Relaxed structures: CuCd4P3

In CuCd4P3 at 1 GPa, every Cd atom was replaced by Be, Mg, Hg or Pb. Each began in the structure of CuCd4P3, and the atoms and the lattice relaxed at 1 GPa within its symmetry.

CuCd4P3 (P-6m2), at 1 GPa, relaxed in PBE (CP2K):
{"group": "P-6m2", "cell": {"a": 4.662, "c": 8.855}, "sites": [["Cd", "1a", 0, 0, 0], ["Cd", "1b", 0, 0, 0.5], ["Cd", "2h", "1/3", "2/3", 0.1931], ["Cu", "1f", "2/3", "1/3", 0.5], ["P", "1d", "1/3", "2/3", 0.5], ["P", "2i", "2/3", "1/3", 0.1317]]}

CuBe4P3 (P-6m2), at 1 GPa, relaxed in PBEsol (VASP):
{"group": "P-6m2", "cell": {"a": 3.891, "c": 7.553}, "sites": [["Be", "1a", 0, 0, 0], ["Be", "1b", 0, 0, 0.5], ["Be", "2h", "1/3", "2/3", 0.1881], ["Cu", "1f", "2/3", "1/3", 0.5], ["P", "1d", "1/3", "2/3", 0.5], ["P", "2i", "2/3", "1/3", 0.1472]]}

CuMg4P3 (P-6m2), at 1 GPa, relaxed in PBEsol (VASP):
{"group": "P-6m2", "cell": {"a": 4.465, "c": 8.405}, "sites": [["Cu", "1f", "2/3", "1/3", 0.5], ["Mg", "1a", 0, 0, 0], ["Mg", "1b", 0, 0, 0.5], ["Mg", "2h", "1/3", "2/3", 0.2015], ["P", "1d", "1/3", "2/3", 0.5], ["P", "2i", "2/3", "1/3", 0.1378]]}

CuHg4P3 (P-6m2), at 1 GPa, relaxed in PBEsol (VASP):
{"group": "P-6m2", "cell": {"a": 4.582, "c": 8.803}, "sites": [["Cu", "1f", "2/3", "1/3", 0.5], ["Hg", "1a", 0, 0, 0], ["Hg", "1b", 0, 0, 0.5], ["Hg", "2h", "1/3", "2/3", 0.1986], ["P", "1d", "1/3", "2/3", 0.5], ["P", "2i", "2/3", "1/3", 0.1311]]}

CuPb4P3 (P-6m2), at 1 GPa, relaxed in PBEsol (VASP):
{"group": "P-6m2", "cell": {"a": 4.833, "c": 9.779}, "sites": [["Cu", "1f", "2/3", "1/3", 0.5], ["P", "1d", "1/3", "2/3", 0.5], ["P", "2i", "2/3", "1/3", 0.1142], ["Pb", "1a", 0, 0, 0], ["Pb", "1b", 0, 0, 0.5], ["Pb", "2h", "1/3", "2/3", 0.2179]]}

CuPb4P3 (P-6m2), at 1 GPa, relaxed in PBE (CP2K):
{"group": "P-6m2", "cell": {"a": 4.908, "c": 10.385}, "sites": [["Cu", "1f", "2/3", "1/3", 0.5], ["P", "1d", "1/3", "2/3", 0.5], ["P", "2i", "2/3", "1/3", 0.1099], ["Pb", "1a", 0, 0, 0], ["Pb", "1b", 0, 0, 0.5], ["Pb", "2h", "1/3", "2/3", 0.2265]]}
